Relaxed surfaces of LuZnGaO4 (C2/m)

Miller indices refer to the conventional cell with roughly a = 16.9 Å, b = 3.4 Å, c = 5.9 Å, beta = 96.6°. A slab's termination, or an adsorbate's site, needn't be the most stable one. Unless it was free, the lattice is the bulk crystal's, which may come from another functional.

A (100) slab (2 Ga, 2 Lu, 8 O and 2 Zn atoms), relaxed in r2SCAN:
14
Lattice="3.3773 0 0 0 5.8461 0 0 0 22.0389" pbc="T T F"
O 1.689 0.319 7.717
O 0 3.037 7.656
Ga 0 1.219 8.044
Zn 1.689 4.059 7.977
O 0 1.181 9.934
O 1.689 4.101 9.976
Lu 1.689 0.178 11.036
Lu 0 3.157 11.003
O 1.689 2.154 12.105
O 0 5.08 12.063
Ga 1.689 2.116 13.995
Zn 0 5.122 14.062
O 0 3.016 14.322
O 1.689 0.298 14.383

A (100) slab with F added as an adsorbate (1 F, 4 Ga, 4 Lu, 16 O and 4 Zn atoms, net moment 1 μB), relaxed in r2SCAN with the first 14 atoms held:
29
Lattice="3.3773 5.8461 0 -3.3773 5.8461 0 0 0 22.0389" pbc="T T F"
O 0 3.037 6.406
O 0 8.883 6.406
O -1.689 6.165 6.467
O 1.689 6.165 6.467
Zn -1.689 4.059 6.727
Zn 1.689 4.059 6.727
Ga 0 1.219 6.794
Ga 0 7.065 6.794
O 0 1.181 8.684
O -1.689 4.101 8.726
O 1.689 4.101 8.726
O 0 7.027 8.684
Lu -1.689 6.024 9.786
Lu 1.689 6.024 9.786
Lu 0 9.002 9.705
Lu 0 3.149 9.787
O -1.663 8.009 10.794
O 1.663 8.009 10.793
O 0 10.905 10.763
O 0 5.077 10.884
Ga -1.687 7.959 12.682
Ga 1.687 7.962 12.681
Zn 0.004 10.895 12.765
O 0 2.952 12.896
Zn 0.003 5.112 12.886
O -1.741 6.13 12.913
O 1.746 6.13 12.904
O 0 8.838 13.016
F 0.023 5.059 14.701

A (100) slab with F added as an adsorbate (1 F, 4 Ga, 4 Lu, 16 O and 4 Zn atoms, net moment 1 μB), relaxed in r2SCAN with the first 14 atoms held:
29
Lattice="3.3773 5.8461 0 -3.3773 5.8461 0 0 0 22.0389" pbc="T T F"
O 0 3.037 6.406
O 0 8.883 6.406
O -1.689 6.165 6.467
O 1.689 6.165 6.467
Zn -1.689 4.059 6.727
Zn 1.689 4.059 6.727
Ga 0 1.219 6.794
Ga 0 7.065 6.794
O 0 1.181 8.684
O -1.689 4.101 8.726
O 1.689 4.101 8.726
O 0 7.027 8.684
Lu -1.689 6.024 9.786
Lu 1.689 6.024 9.786
Lu 0.004 3.145 9.774
Lu -0.004 8.992 9.771
O 0 5.088 10.805
O 1.689 7.982 10.83
O 0 10.934 10.804
O -1.688 7.983 10.917
Ga 1.687 7.98 12.721
Zn 0.092 5.046 12.793
Zn -0.082 10.888 12.79
O -1.685 5.979 12.913
Ga -1.692 8.011 12.861
O -0.043 3.056 12.98
O 0.041 8.9 12.982
O 1.693 6.149 13.106
F -1.697 7.428 14.602
